Relaxed structures from a DFT study of Ru(EtCp)2 adsorbed on bare Ni(111)

They can include metastable forms and reference structures, such as a clean host or a free molecule. Learned potentials proposed many of the starting structures, and made any amorphous part.

A slab (C14H18Ni64Ru, net moment 49.6 μB), relaxed in r2SCAN+rVV10 with the first 32 atoms held:
97
Lattice="9.8011 0 0 -4.9006 8.488 0 0 0 30" pbc="T T F"
Ni 0 1.415 5
Ni 2.45 1.415 5
Ni 4.901 1.415 5
Ni 7.351 1.415 5
Ni -1.225 3.537 5
Ni 1.225 3.537 5
Ni 3.675 3.537 5
Ni 6.126 3.537 5
Ni -2.45 5.659 5
Ni 0 5.659 5
Ni 2.45 5.659 5
Ni 4.901 5.659 5
Ni -3.675 7.781 5
Ni -1.225 7.781 5
Ni 1.225 7.781 5
Ni 3.675 7.781 5
Ni 1.225 0.707 7.001
Ni 3.675 0.707 7.001
Ni 6.126 0.707 7.001
Ni 8.576 0.707 7.001
Ni 0 2.829 7.001
Ni 2.45 2.829 7.001
Ni 4.901 2.829 7.001
Ni 7.351 2.829 7.001
Ni -1.225 4.951 7.001
Ni 1.225 4.951 7.001
Ni 3.675 4.951 7.001
Ni 6.126 4.951 7.001
Ni -2.45 7.073 7.001
Ni 0 7.073 7.001
Ni 2.45 7.073 7.001
Ni 4.901 7.073 7.001
Ni -1.214 2.114 8.983
Ni 1.233 2.114 8.978
Ni 3.686 2.115 8.978
Ni 6.14 2.113 8.981
Ni -2.436 4.239 8.986
Ni 2.459 4.238 8.981
Ni 4.912 4.237 8.992
Ni 0.012 4.256 9.019
Ni -3.661 6.358 8.986
Ni -1.207 6.364 9.009
Ni 1.234 6.358 8.999
Ni 3.685 6.362 8.983
Ni -4.891 8.482 8.983
Ni -2.423 8.472 9.015
Ni 0.01 8.479 8.994
Ni 2.446 8.47 9.019
Ni 4.921 1.45 10.933
Ni 2.507 5.627 10.947
Ni 0.019 1.404 10.972
Ni 2.458 1.423 10.956
Ni 7.378 1.412 10.976
Ni -1.212 3.512 10.973
Ni 1.253 3.511 10.965
Ni 3.695 3.527 10.977
Ni 6.145 3.528 10.977
Ni -2.458 5.629 10.96
Ni 0.022 5.623 11.044
Ni 4.92 5.646 10.978
Ni -3.673 7.769 10.963
Ni -1.226 7.788 11.042
Ni 1.255 7.775 11.019
Ni 3.705 7.769 10.978
H 1.18 7.75 12.817
C 0.191 7.215 12.876
H 3.678 0.473 13.241
C -1.045 7.895 13.296
H 0.884 5.108 13.371
C 0.092 5.843 13.388
H 5.844 6.828 13.614
H 1.38 0.763 13.811
H 5.835 1.668 13.774
C -1.186 5.699 14.02
C -1.886 6.943 13.976
H 5.933 3.319 14.366
H -1.574 4.779 14.432
C -3.292 7.182 14.42
C 6.125 2.278 14.635
C 1.292 0.153 14.716
H 7.203 2.159 14.769
H 0.267 0.259 15.075
Ru -0.018 7.215 15.086
H -3.5 6.55 15.29
H 1.969 0.558 15.473
H 2.621 8.363 15.493
H 4.281 2.088 15.738
C 5.346 1.881 15.884
C 1.734 8.088 16.044
C 5.501 0.445 16.28
H 2.142 5.956 16.597
C 1.476 6.805 16.619
H 5.664 2.51 16.726
C -0.356 8.155 17.012
C 0.18 6.846 17.217
H 3.581 0.019 17.351
H -0.306 6.035 17.737

A slab (C14H18Ni64Ru, net moment 50.3 μB), relaxed in r2SCAN+rVV10 with the first 32 atoms held:
97
Lattice="9.8011 0 0 -4.9006 8.488 0 0 0 30" pbc="T T F"
Ni 0 1.415 5
Ni 2.45 1.415 5
Ni 4.901 1.415 5
Ni 7.351 1.415 5
Ni -1.225 3.537 5
Ni 1.225 3.537 5
Ni 3.675 3.537 5
Ni 6.126 3.537 5
Ni -2.45 5.659 5
Ni 0 5.659 5
Ni 2.45 5.659 5
Ni 4.901 5.659 5
Ni -3.675 7.781 5
Ni -1.225 7.781 5
Ni 1.225 7.781 5
Ni 3.675 7.781 5
Ni 1.225 0.707 7.001
Ni 3.675 0.707 7.001
Ni 6.126 0.707 7.001
Ni 8.576 0.707 7.001
Ni 0 2.829 7.001
Ni 2.45 2.829 7.001
Ni 4.901 2.829 7.001
Ni 7.351 2.829 7.001
Ni -1.225 4.951 7.001
Ni 1.225 4.951 7.001
Ni 3.675 4.951 7.001
Ni 6.126 4.951 7.001
Ni -2.45 7.073 7.001
Ni 0 7.073 7.001
Ni 2.45 7.073 7.001
Ni 4.901 7.073 7.001
Ni -1.212 2.115 8.992
Ni 1.238 2.114 8.991
Ni 3.687 2.114 8.992
Ni 6.139 2.115 8.993
Ni -2.439 4.237 8.993
Ni 0.011 4.237 8.991
Ni 2.462 4.236 8.991
Ni 4.912 4.238 8.992
Ni -3.663 6.359 8.991
Ni -1.213 6.358 8.989
Ni 1.238 6.357 8.994
Ni 3.688 6.359 8.991
Ni -4.887 8.48 8.99
Ni -2.438 8.48 8.993
Ni 0.012 8.479 8.991
Ni 2.462 8.48 8.993
Ni 0.017 1.399 10.975
Ni 2.469 1.399 10.98
Ni 4.923 1.4 10.972
Ni 7.373 1.401 10.978
Ni -1.208 3.525 10.982
Ni 1.241 3.526 10.971
Ni 3.695 3.524 10.975
Ni 6.143 3.528 10.98
Ni 0.017 5.649 10.976
Ni 2.474 5.646 10.979
Ni -2.43 5.65 10.977
Ni 4.923 5.65 10.976
Ni -3.656 7.769 10.983
Ni -1.207 7.765 10.976
Ni 1.247 7.768 10.982
Ni 3.698 7.771 10.978
H 4.562 1.364 13.19
H 1.333 3.202 13.173
H 5.591 3.881 13.427
H 2.963 5.374 13.4
H 7.655 2.463 13.807
H 0.706 6.452 13.8
H -1.788 4.188 13.944
H 2.022 7.625 13.928
C 4.578 1.453 14.274
C 1.394 3.271 14.256
C 7.456 3.362 14.399
C 5.958 3.663 14.444
C 2.599 5.582 14.42
C 1.59 6.729 14.386
H 0.342 1.406 14.911
H -1.405 8.092 14.922
C 5.171 2.529 15.01
C 2.015 4.332 14.989
H 5.779 4.571 15.03
H 3.48 5.88 14.998
C 4.009 0.517 15.187
C 0.867 2.313 15.173
Ru 3.026 2.445 15.439
H 7.858 3.196 15.401
H 1.254 6.993 15.391
C 4.968 2.237 16.398
C 1.857 4.02 16.379
C 4.256 1.002 16.508
C 1.151 2.781 16.492
H 5.303 2.852 17.222
H 2.21 4.626 17.2
H 3.953 0.523 17.427
H 0.885 2.285 17.413

A slab (C14H18Ni64Ru, net moment 50.1 μB), relaxed in r2SCAN+rVV10 with the first 32 atoms held:
97
Lattice="9.8011 0 0 -4.9006 8.488 0 0 0 30" pbc="T T F"
Ni 0 1.415 5
Ni 2.45 1.415 5
Ni 4.901 1.415 5
Ni 7.351 1.415 5
Ni -1.225 3.537 5
Ni 1.225 3.537 5
Ni 3.675 3.537 5
Ni 6.126 3.537 5
Ni -2.45 5.659 5
Ni 0 5.659 5
Ni 2.45 5.659 5
Ni 4.901 5.659 5
Ni -3.675 7.781 5
Ni -1.225 7.781 5
Ni 1.225 7.781 5
Ni 3.675 7.781 5
Ni 1.225 0.707 7.001
Ni 3.675 0.707 7.001
Ni 6.126 0.707 7.001
Ni 8.576 0.707 7.001
Ni 0 2.829 7.001
Ni 2.45 2.829 7.001
Ni 4.901 2.829 7.001
Ni 7.351 2.829 7.001
Ni -1.225 4.951 7.001
Ni 1.225 4.951 7.001
Ni 3.675 4.951 7.001
Ni 6.126 4.951 7.001
Ni -2.45 7.073 7.001
Ni 0 7.073 7.001
Ni 2.45 7.073 7.001
Ni 4.901 7.073 7.001
Ni -1.212 2.113 8.983
Ni 1.238 2.116 8.987
Ni 3.687 2.114 8.986
Ni 6.137 2.115 8.989
Ni -2.438 4.236 8.987
Ni 0.012 4.243 9.002
Ni 2.463 4.238 8.993
Ni 4.912 4.236 8.988
Ni -3.663 6.36 8.984
Ni -1.207 6.354 9.003
Ni 1.236 6.356 9.009
Ni 3.685 6.356 9.001
Ni -4.888 8.48 8.984
Ni -2.437 8.48 8.986
Ni 0.014 8.48 8.992
Ni 2.46 8.478 9
Ni 0.022 1.405 10.969
Ni 2.47 1.402 10.978
Ni 4.919 1.411 10.972
Ni 7.371 1.413 10.973
Ni -1.218 3.515 10.964
Ni 1.247 3.508 10.963
Ni 3.705 3.515 10.97
Ni 6.145 3.524 10.98
Ni -2.443 5.641 10.966
Ni 0.014 5.644 11.035
Ni 2.487 5.637 10.998
Ni 4.932 5.641 10.972
Ni -3.651 7.768 10.97
Ni -1.217 7.779 10.961
Ni 1.244 7.785 10.993
Ni 3.707 7.774 10.975
H 3.945 7.835 13.099
H 0.476 4.054 13.493
H -1.102 6.266 13.517
C 0.813 5.079 13.573
C -0.023 6.251 13.578
H 7.428 1.26 13.799
H 3.035 4.863 13.816
C 2.171 5.51 13.764
C 0.827 7.394 13.774
H 0.491 8.418 13.838
C 2.186 6.941 13.899
C 3.404 7.786 14.071
C 8.028 0.717 14.536
H 8.962 1.269 14.661
H 4.104 7.279 14.742
H 7.486 0.721 15.486
Ru 0.985 6.078 15.508
H 4.231 5.298 16.093
H -0.701 4.219 16.998
C 0.001 5.025 17.145
H -1.307 6.845 17.147
C 4.399 5.49 17.155
C -0.32 6.414 17.222
H 3.632 7.508 17.215
H 1.966 3.964 17.257
C 1.416 4.893 17.283
H 5.43 5.819 17.286
C 1.984 6.199 17.446
C 0.899 7.134 17.407
H 0.994 8.206 17.501
H 4.286 4.543 17.686
C 3.423 6.537 17.677
H 3.583 6.676 18.754

A slab (C14H18Ni64Ru, net moment 48.2 μB), relaxed in r2SCAN+rVV10 with the first 32 atoms held:
97
Lattice="9.8011 0 0 -4.9006 8.488 0 0 0 30" pbc="T T F"
Ni 0 1.415 5
Ni 2.45 1.415 5
Ni 4.901 1.415 5
Ni 7.351 1.415 5
Ni -1.225 3.537 5
Ni 1.225 3.537 5
Ni 3.675 3.537 5
Ni 6.126 3.537 5
Ni -2.45 5.659 5
Ni 0 5.659 5
Ni 2.45 5.659 5
Ni 4.901 5.659 5
Ni -3.675 7.781 5
Ni -1.225 7.781 5
Ni 1.225 7.781 5
Ni 3.675 7.781 5
Ni 1.225 0.707 7.001
Ni 3.675 0.707 7.001
Ni 6.126 0.707 7.001
Ni 8.576 0.707 7.001
Ni 0 2.829 7.001
Ni 2.45 2.829 7.001
Ni 4.901 2.829 7.001
Ni 7.351 2.829 7.001
Ni -1.225 4.951 7.001
Ni 1.225 4.951 7.001
Ni 3.675 4.951 7.001
Ni 6.126 4.951 7.001
Ni -2.45 7.073 7.001
Ni 0 7.073 7.001
Ni 2.45 7.073 7.001
Ni 4.901 7.073 7.001
Ni -1.208 2.102 8.99
Ni 1.226 2.099 9.005
Ni 3.684 2.118 8.986
Ni 6.145 2.12 8.968
Ni -2.436 4.246 8.983
Ni 0.007 4.227 8.996
Ni 2.454 4.233 8.994
Ni 4.918 4.259 8.995
Ni -3.673 6.369 9.002
Ni -1.219 6.356 8.972
Ni 1.242 6.358 8.982
Ni 3.691 6.372 8.994
Ni -2.452 8.477 9.005
Ni 0.019 8.484 8.97
Ni 2.481 8.479 9.006
Ni 4.914 8.459 9.041
Ni 4.926 1.41 10.943
Ni 6.141 3.527 10.937
Ni -2.401 5.649 10.947
Ni -1.146 7.772 10.936
Ni 0.02 1.403 11.014
Ni 2.501 1.426 10.985
Ni 7.332 1.388 10.989
Ni -1.21 3.519 10.988
Ni 1.235 3.522 11.005
Ni 3.696 3.528 10.959
Ni 0.022 5.641 10.964
Ni 2.436 5.625 10.956
Ni 4.901 5.666 11.031
Ni 1.232 7.762 10.963
Ni 3.642 7.746 11.114
Ni -3.572 7.795 11.105
C 4.917 6.294 12.925
Ru 8.61 2.026 13.028
C -3.552 6.906 12.951
C 3.958 7.388 13.05
H 2.634 1.51 13.057
C -3.666 8.317 13.133
H -2.642 6.362 13.192
H 6.838 4.44 13.268
H 4.723 5.316 13.37
H -0.832 7.953 13.444
C 9.607 0.136 13.451
H 2.988 7.194 13.504
H -0.434 5.445 13.557
C 2.304 0.703 13.744
H 5.746 2.055 13.735
H 1.499 3.87 13.737
C 7.29 3.659 13.857
C 6.703 2.39 14.108
C -1.374 8.45 14.259
C -1.211 3.696 14.459
C -0.276 4.861 14.474
H 9.575 0.217 14.551
H 1.825 1.257 14.562
C 1.196 4.491 14.586
H 1.816 5.39 14.579
H 4.223 0.653 14.738
C 7.594 1.65 14.936
H -1.658 7.692 14.992
C -1.05 2.458 15.164
H 7.425 0.649 15.302
H -0.557 5.514 15.311
H 1.411 3.946 15.508
H -0.189 2.18 15.753

The free adsorbate (C14H18Ru), relaxed in r2SCAN+rVV10:
33
C14H18Ru
Ru -1.111 -0.523 -0.129
C -1.957 1.083 1.075
C -1.185 1.657 0.013
C -0.019 2.586 0.145
C 0.652 2.542 1.511
C -1.785 1.234 -1.217
C -2.914 0.412 -0.916
C -3.019 0.318 0.505
H -1.768 1.207 2.13
H 0.709 2.35 -0.637
H -0.358 3.61 -0.057
H -0.018 2.907 2.292
H 1.548 3.163 1.527
H 0.936 1.52 1.769
H -1.44 1.5 -2.205
H -3.571 -0.054 -1.634
H -3.77 -0.232 1.051
C 0.137 -1.819 -1.351
C 0.938 -1.249 -0.309
C 2.186 -0.451 -0.5
C 3.426 -1.344 -0.595
C 0.385 -1.693 0.936
C -0.745 -2.522 0.663
C -0.899 -2.6 -0.754
H 0.298 -1.679 -2.409
H 2.093 0.149 -1.41
H 2.303 0.252 0.329
H 3.338 -2.04 -1.432
H 3.548 -1.934 0.315
H 4.329 -0.75 -0.74
H 0.767 -1.442 1.915
H -1.372 -3.005 1.397
H -1.662 -3.152 -1.28

A slab (C14H18Ni64Ru, net moment 38 μB), relaxed in rev-vdW-DF2 with the first 32 atoms held:
97
Lattice="9.8913 0 0 -4.9457 8.5661 0 0 0 30.276" pbc="T T F"
Ni 0 1.428 5.046
Ni 2.472 1.428 5.046
Ni 4.946 1.428 5.046
Ni 7.419 1.428 5.046
Ni -1.236 3.57 5.046
Ni 1.236 3.57 5.046
Ni 3.709 3.57 5.046
Ni 6.182 3.57 5.046
Ni -2.473 5.711 5.046
Ni 0 5.711 5.046
Ni 2.473 5.711 5.046
Ni 4.946 5.711 5.046
Ni -3.709 7.853 5.046
Ni -1.236 7.853 5.046
Ni 1.236 7.853 5.046
Ni 3.709 7.853 5.046
Ni 1.236 0.714 7.065
Ni 3.709 0.714 7.065
Ni 6.182 0.714 7.065
Ni 8.655 0.714 7.065
Ni 0 2.855 7.065
Ni 2.472 2.855 7.065
Ni 4.946 2.855 7.065
Ni 7.419 2.855 7.065
Ni -1.236 4.997 7.065
Ni 1.236 4.997 7.065
Ni 3.709 4.997 7.065
Ni 6.182 4.997 7.065
Ni -2.473 7.138 7.065
Ni 0 7.138 7.065
Ni 2.473 7.138 7.065
Ni 4.946 7.138 7.065
Ni 4.959 0.003 9.06
Ni -1.226 2.124 9.081
Ni 1.233 2.128 9.088
Ni 3.716 2.143 9.068
Ni 6.196 2.143 9.06
Ni -2.464 4.285 9.067
Ni 0.003 4.271 9.082
Ni 2.473 4.276 9.075
Ni 4.954 4.303 9.082
Ni -3.709 6.437 9.095
Ni -1.229 6.422 9.057
Ni 1.243 6.423 9.066
Ni 3.716 6.431 9.083
Ni 4.955 8.54 9.134
Ni -2.479 8.559 9.092
Ni 2.497 8.56 9.095
Ni 6.187 3.569 11.037
Ni -2.437 5.707 11.039
Ni 2.455 5.69 11.049
Ni -1.174 7.852 11.04
Ni 0.019 1.425 11.123
Ni 4.961 1.434 11.053
Ni 7.392 1.403 11.105
Ni 2.512 1.454 11.065
Ni -1.228 3.566 11.094
Ni 1.242 3.565 11.1
Ni 3.721 3.572 11.061
Ni 0.012 5.701 11.062
Ni 4.94 5.731 11.145
Ni 1.233 7.844 11.066
Ni 3.665 7.829 11.226
Ni -3.614 7.887 11.245
C 4.93 6.395 13.041
Ru 8.684 2.07 13.132
C -3.626 7.004 13.095
C 3.966 7.492 13.173
H 2.571 1.554 13.254
H -2.716 6.454 13.348
C -3.738 8.419 13.291
H 6.99 4.54 13.387
H 4.725 5.403 13.47
H -0.886 8.076 13.529
C 9.66 0.158 13.591
H 2.986 7.292 13.62
H -0.341 5.495 13.658
H 1.592 3.913 13.842
C 2.278 0.715 13.926
H 5.822 2.184 13.896
C 7.427 3.745 13.984
C 6.802 2.493 14.253
C -1.415 8.542 14.382
C -1.15 3.752 14.572
C -0.194 4.906 14.585
H 9.609 0.24 14.698
C 1.279 4.522 14.707
H 1.91 5.424 14.726
H 1.807 1.222 14.789
H 4.237 0.673 14.86
C 7.691 1.727 15.066
H -1.659 7.753 15.11
C -1.012 2.506 15.276
H 7.496 0.727 15.447
H -0.475 5.571 15.424
H 1.482 3.953 15.627
H -0.145 2.208 15.86

A slab (C14H18Ni64Ru, net moment 39.1 μB), relaxed in vdW-DF2 with the first 32 atoms held:
97
Lattice="10.2343 0 0 -5.1172 8.8632 0 0 0 31.326" pbc="T T F"
Ni 0 1.478 5.221
Ni 2.558 1.478 5.221
Ni 5.118 1.478 5.221
Ni 7.676 1.478 5.221
Ni -1.279 3.693 5.221
Ni 1.279 3.693 5.221
Ni 3.837 3.693 5.221
Ni 6.397 3.693 5.221
Ni -2.558 5.909 5.221
Ni 0 5.909 5.221
Ni 2.558 5.909 5.221
Ni 5.118 5.909 5.221
Ni -3.837 8.125 5.221
Ni -1.279 8.125 5.221
Ni 1.279 8.125 5.221
Ni 3.837 8.125 5.221
Ni 1.279 0.738 7.31
Ni 3.837 0.738 7.31
Ni 6.397 0.738 7.31
Ni 8.955 0.738 7.31
Ni 0 2.954 7.31
Ni 2.558 2.954 7.31
Ni 5.118 2.954 7.31
Ni 7.676 2.954 7.31
Ni -1.279 5.17 7.31
Ni 1.279 5.17 7.31
Ni 3.837 5.17 7.31
Ni 6.397 5.17 7.31
Ni -2.558 7.386 7.31
Ni 0 7.386 7.31
Ni 2.558 7.386 7.31
Ni 5.118 7.386 7.31
Ni 5.132 0.005 9.375
Ni 1.263 2.202 9.405
Ni 3.843 2.216 9.379
Ni 6.41 2.203 9.38
Ni 8.956 2.197 9.407
Ni -2.552 4.42 9.364
Ni -0.004 4.422 9.394
Ni 2.553 4.425 9.382
Ni 5.117 4.452 9.392
Ni -1.272 6.653 9.357
Ni 1.285 6.654 9.375
Ni 3.84 6.666 9.406
Ni 6.387 6.661 9.392
Ni -2.575 8.858 9.405
Ni 2.592 8.857 9.452
Ni 5.115 8.852 9.462
Ni 2.572 1.5 11.437
Ni 5.113 1.478 11.448
Ni 3.83 3.686 11.445
Ni 6.382 3.689 11.397
Ni -2.52 5.896 11.36
Ni 0 5.912 11.436
Ni 2.521 5.887 11.415
Ni -1.244 8.128 11.427
Ni -1.278 3.694 11.485
Ni 1.283 3.696 11.476
Ni 5.112 5.905 11.476
Ni 1.259 8.121 11.458
Ni -0.009 1.515 11.555
Ni 7.648 1.465 11.558
Ni -3.773 8.147 11.556
Ni 3.8 8.11 11.702
H 4.916 5.872 13.582
C 5.079 6.952 13.562
Ru 8.927 2.261 13.677
H -2.717 4.99 13.788
H -2.924 7.07 13.875
C -3.871 7.584 13.861
C 4.051 7.898 13.867
H 3.039 7.611 14.125
H -0.169 5.769 14.192
H 2.241 1.738 14.269
H 6.043 2.824 14.405
C -2.407 4.183 14.426
H -1.215 8.716 14.384
C -4.09 8.85 14.403
C 9.811 0.238 14.451
H 1.675 4.093 14.491
C 7.038 3.039 14.762
C 2.076 0.91 14.971
C -1.14 4.104 15.105
C -0.096 5.197 15.124
C 3.432 0.248 15.289
C 1.358 4.728 15.322
H 2.029 5.591 15.36
H 9.464 0.463 15.455
H 4.118 0.983 15.72
C 7.799 2.247 15.673
H 1.669 1.377 15.878
C -1.171 2.903 15.887
H -0.364 5.894 15.932
H -1.798 8.291 16.004
H 7.471 1.324 16.125
H 1.482 4.168 16.253
H -0.383 2.559 16.537
